Relaxed structures: R-3c Ti2O3(0001) on Pnma YAlO3(110)

2 cells of Ti2O3(0001) on 1 of YAlO3(110), with [1-210] along [001]; the film is strained by +2.9% and +1.5% in the plane and −2.6% along its normal. The learned potential PET-MAD placed the film on the substrate, for up to three pairs of terminations. DFT then relaxed up to 6 Å on each side of the interface, with the rest of the substrate held and the rest of the film rigid, and the same atoms of each slab alone.

The interface (18 Al, 90 O, 24 Ti and 18 Y atoms), relaxed in r2SCAN+rVV10:
150
Lattice="5.168 0 0 0 9.0734 0 0 0 48" pbc="T T F"
O 2.383 8.734 7.437
Y 2.731 1.771 7.651
O 4.943 1.735 7.826
O 3.487 3.882 8.059
Al 5.025 3.294 8.842
Al 2.568 7.864 8.886
O 1.556 2.393 9.451
O 0.455 4.808 9.649
Y 0.11 0.488 9.658
O 3.579 6.697 9.733
O 1.068 7.543 9.788
O 3.066 0.243 9.907
Y 2.64 4.615 9.94
O 4.135 2.613 10.289
Al 5.162 6.291 10.712
Al 2.603 1.785 10.958
O 1.098 0.877 11.608
Y 2.532 7.928 11.781
O 2.157 3.34 11.879
O 4.089 5.165 11.9
O 1.492 5.938 11.933
O 4.741 7.755 12.005
Y 5.124 3.164 12.209
O 3.651 1.126 12.366
Al 5.166 0.235 13.025
Al 2.584 4.784 12.99
O 1.518 8.413 13.725
Y 0.061 6.433 13.875
O 0.429 1.8 14.009
O 3.65 3.608 14.097
O 1.066 4.398 14.102
O 3.013 6.207 14.19
Y 2.645 1.573 14.323
O 4.102 8.667 14.474
Al 0 3.227 15.176
Al 2.584 7.763 15.176
O 1.066 6.86 15.878
Y 2.523 4.88 16.028
O 2.155 0.247 16.162
O 4.102 2.055 16.249
O 1.518 2.846 16.254
O 4.739 4.654 16.342
Y 5.107 0.02 16.476
O 3.65 7.114 16.626
Al 2.584 1.674 17.328
Al 0 6.211 17.328
O 1.518 5.307 18.03
Y 0.061 3.328 18.18
O 0.429 7.768 18.314
O 3.65 0.502 18.402
O 1.066 1.293 18.407
O 3.013 3.101 18.495
Y 2.645 7.541 18.628
O 4.102 5.562 18.779
Al 0 0.121 19.481
Al 2.584 4.658 19.481
O 1.066 3.755 20.183
Y 2.523 1.775 20.333
O 2.155 6.215 20.467
O 4.739 1.548 20.647
O 4.102 8.023 20.554
O 1.518 8.814 20.559
Y 5.107 5.989 20.781
O 3.65 4.009 20.931
Al 5.167 3.107 21.645
Al 2.584 7.642 21.644
O 1.504 2.199 22.314
Y 0.046 0.195 22.455
O 0.427 4.672 22.632
O 3.667 6.507 22.71
O 3.009 0.008 22.784
O 1.077 7.258 22.751
Y 2.635 4.483 22.872
O 4.069 2.45 23.075
Al 2.561 1.55 23.747
Al 5.167 6.107 23.923
O 1.053 0.657 24.427
Y 2.538 7.762 24.635
O 4.04 4.902 24.748
O 2.083 3.078 24.76
O 1.579 5.706 24.911
O 4.699 7.572 25.014
Y 5.032 2.888 25.075
O 3.585 0.878 25.279
Al 0.055 0.035 25.805
Al 2.602 4.506 25.754
O 1.606 8.314 26.674
O 0.27 1.541 26.865
O 3.594 3.514 26.863
Y 2.441 1.59 27.22
Ti 4.898 3.256 28.314
Ti 1.95 7.714 28.432
O 1.319 6.029 28.927
O 3.915 1.715 29.028
O 1.535 3.081 29.016
O 3.755 7.705 28.951
O 1.569 0.385 29.087
O 4.099 4.761 29.138
Ti 4.923 0.1 29.901
Ti 2.333 4.67 29.989
Ti 4.891 6.406 30.046
Ti 2.304 1.729 30.379
O 0.712 4.756 31.237
O 3.142 6.193 31.195
O 3.279 0.229 31.251
O 0.551 1.626 31.252
O 3.112 3.28 31.298
O 0.501 7.841 31.259
Ti 4.942 3.26 32.204
Ti 2.335 7.757 32.198
Ti 4.92 0.221 32.523
Ti 2.344 4.776 32.496
O 1.527 0.124 33.475
O 4.111 1.826 33.468
O 1.381 3.244 33.473
O 4.111 4.661 33.475
O 1.527 6.363 33.468
O 3.965 7.781 33.473
Ti 2.333 1.728 34.427
Ti 4.917 6.265 34.427
Ti 4.921 3.249 34.753
Ti 2.337 7.786 34.753
O 3.142 0.312 35.705
O 0.704 1.733 35.705
O 3.147 3.149 35.712
O 0.558 4.849 35.705
O 3.288 6.27 35.705
O 0.563 7.685 35.712
Ti 4.924 0.215 36.671
Ti 2.34 4.752 36.671
Ti 2.334 1.733 36.987
Ti 4.918 6.27 36.987
O 1.421 0.169 37.945
O 1.465 3.321 37.939
O 4.005 4.705 37.945
O 4.049 7.858 37.939
O 4.126 1.687 37.953
O 1.542 6.223 37.953
Ti 4.919 3.239 39.008
Ti 2.335 7.775 39.008
Ti 4.92 0.207 39.17
Ti 2.336 4.744 39.17
O 3.16 0.144 40.168
O 0.572 1.778 40.157
O 3.257 3.233 40.159
O 0.576 4.681 40.168
O 3.156 6.314 40.157
O 0.673 7.77 40.159
Ti 2.339 1.718 40.577
Ti 4.923 6.254 40.577

The strained slab of R-3c Ti2O3(0001) alone (36 O and 24 Ti atoms), relaxed in r2SCAN+rVV10:
60
Lattice="5.168 0 0 0 9.0734 0 0 0 25.6" pbc="T T F"
Ti 4.826 3.164 6.758
O 4.074 4.803 7.12
O 3.965 1.587 7.223
O 1.427 3.138 7.19
O 1.484 0.206 7.326
O 1.41 6.2 7.343
O 4.074 7.664 7.411
Ti 2.279 7.709 7.961
Ti 4.918 0.179 8.236
Ti 2.396 4.626 8.233
Ti 2.338 1.823 8.363
Ti 4.859 6.057 8.38
O 3.209 0.139 9.433
O 0.651 7.802 9.406
O 0.594 1.622 9.473
O 0.692 4.738 9.506
O 3.122 6.208 9.452
O 3.099 3.21 9.574
Ti 4.917 3.199 10.475
Ti 2.34 7.751 10.556
Ti 4.915 0.205 10.738
Ti 2.346 4.713 10.768
O 4.111 1.788 11.748
O 1.527 6.325 11.748
O 1.527 0.087 11.755
O 1.381 3.206 11.754
O 4.111 4.623 11.755
O 3.965 7.743 11.754
Ti 2.333 1.69 12.707
Ti 4.917 6.227 12.707
Ti 4.921 3.211 13.033
Ti 2.337 7.748 13.033
O 3.142 0.274 13.985
O 0.704 1.695 13.986
O 3.146 3.111 13.992
O 0.558 4.811 13.985
O 3.288 6.232 13.986
O 0.562 7.647 13.992
Ti 4.923 0.177 14.952
Ti 2.339 4.714 14.952
Ti 2.333 1.695 15.267
Ti 4.917 6.232 15.267
O 1.42 0.131 16.225
O 4.126 1.649 16.234
O 1.465 3.283 16.219
O 4.004 4.668 16.225
O 1.542 6.186 16.234
O 4.049 7.82 16.219
Ti 4.918 3.201 17.288
Ti 2.334 7.737 17.288
Ti 4.92 0.169 17.451
Ti 2.336 4.706 17.451
O 3.159 0.107 18.448
O 0.572 1.74 18.437
O 3.257 3.195 18.44
O 0.576 4.643 18.448
O 3.156 6.277 18.437
O 0.673 7.732 18.44
Ti 2.339 1.68 18.857
Ti 4.923 6.217 18.857

The interface (18 Al, 90 O, 24 Ti and 18 Y atoms), relaxed in r2SCAN+rVV10:
150
Lattice="5.168 0 0 0 9.0734 0 0 0 46.08" pbc="T T F"
O 2.146 6.541 6.64
Y 0.045 6.351 6.85
O 4.183 4.306 6.877
O 4.309 8.33 6.856
Al 2.788 7.779 7.733
Al 0.048 3.441 7.955
O 1.379 2.341 8.197
Y 0.005 0.426 8.522
O 0.608 4.949 8.726
O 2.961 0.229 8.842
Y 2.775 4.698 8.76
O 3.736 6.667 8.835
O 1.109 7.567 8.8
O 4.057 2.684 9.084
Al 2.515 1.803 9.762
Al 0.07 6.343 9.887
O 1.034 0.924 10.536
O 2.125 3.394 10.705
Y 2.522 8.016 10.712
O 4.142 5.136 10.902
O 1.532 6.013 10.981
O 4.735 7.771 11.021
Y 5.091 3.11 11.17
O 3.626 1.167 11.276
Al 2.582 4.793 11.935
Al 5.161 0.245 11.986
O 1.518 8.413 12.691
Y 0.061 6.433 12.841
O 0.429 1.8 12.975
O 3.65 3.608 13.063
O 1.066 4.398 13.068
O 3.013 6.207 13.156
Y 2.645 1.573 13.289
O 4.102 8.667 13.44
Al 0 3.227 14.142
Al 2.584 7.763 14.142
O 1.066 6.86 14.844
Y 2.523 4.88 14.994
O 2.155 0.247 15.128
O 4.102 2.055 15.215
O 1.518 2.846 15.22
O 4.739 4.654 15.308
Y 5.107 0.02 15.442
O 3.65 7.114 15.592
Al 2.584 1.674 16.294
Al 0 6.211 16.294
O 1.518 5.307 16.996
Y 0.061 3.328 17.146
O 0.429 7.768 17.28
O 3.65 0.502 17.368
O 1.066 1.293 17.373
O 3.013 3.101 17.461
Y 2.645 7.541 17.595
O 4.102 5.562 17.745
Al 0 0.121 18.447
Al 2.584 4.658 18.447
O 1.066 3.755 19.149
Y 2.523 1.775 19.299
O 2.155 6.215 19.433
O 4.102 8.023 19.52
O 1.518 8.814 19.526
O 4.739 1.548 19.613
Y 5.107 5.989 19.747
O 3.65 4.009 19.897
Al 0.003 3.103 20.602
Al 2.582 7.638 20.624
O 1.54 2.2 21.314
Y 0.079 0.245 21.428
O 0.406 4.655 21.569
O 3.623 6.44 21.688
O 1.03 7.284 21.669
O 3.037 9.044 21.811
Y 2.628 4.395 21.88
O 4.133 2.431 22.059
Al 5.137 6.074 22.737
Al 2.67 1.538 22.833
O 1.144 0.668 23.486
O 1.487 5.699 23.686
Y 2.509 7.692 23.679
O 2.228 3.12 23.759
O 4.091 4.869 23.878
O 4.704 7.473 23.921
Y 0.002 2.91 24.068
O 3.771 0.867 24.261
Al 0.036 9.02 24.658
Al 2.458 4.684 24.815
O 2.939 6.272 25.717
O 1.198 8.149 25.683
O 0.988 4.153 25.788
Y 5.127 6.128 25.915
Ti 2.45 7.612 27.163
Ti 0.066 3.126 27.281
O 4.292 7.581 27.741
O 4.292 4.712 27.755
O 4.295 1.581 27.942
O 1.487 6.181 27.888
O 1.813 0.108 28.013
O 1.798 2.95 27.974
Ti 0.022 0.071 28.842
Ti 2.524 4.615 28.836
Ti 2.621 1.58 29.07
Ti 5.084 6.135 29.138
O 3.535 0.08 30.095
O 0.856 1.482 30.13
O 3.376 3.202 30.083
O 0.881 4.64 30.102
O 3.351 6.042 30.088
O 0.731 7.671 30.132
Ti 5.145 3.079 31.06
Ti 2.555 7.641 31.069
Ti 5.149 0.081 31.377
Ti 2.543 4.616 31.373
O 4.33 1.679 32.328
O 1.6 3.097 32.334
O 4.33 4.514 32.335
O 1.746 6.216 32.328
O 4.184 7.634 32.334
O 1.745 9.051 32.335
Ti 2.552 1.581 33.287
Ti 5.136 6.118 33.287
Ti 5.139 3.102 33.613
Ti 2.555 7.639 33.613
O 3.36 0.165 34.565
O 0.922 1.586 34.565
O 3.365 3.002 34.572
O 0.776 4.702 34.565
O 3.506 6.123 34.565
O 0.781 7.538 34.572
Ti 5.142 0.068 35.531
Ti 2.558 4.605 35.531
Ti 2.552 1.586 35.847
Ti 5.136 6.123 35.847
O 1.639 0.022 36.805
O 4.344 1.54 36.813
O 1.684 3.174 36.799
O 4.223 4.559 36.805
O 1.76 6.076 36.813
O 4.268 7.711 36.799
Ti 5.137 3.092 37.868
Ti 2.553 7.628 37.868
Ti 5.138 0.06 38.03
Ti 2.554 4.597 38.03
O 0.79 1.631 39.017
O 3.475 3.086 39.019
O 0.794 4.534 39.028
O 3.374 6.168 39.017
O 0.891 7.623 39.019
O 3.378 9.071 39.028
Ti 2.558 1.571 39.437
Ti 5.142 6.107 39.437
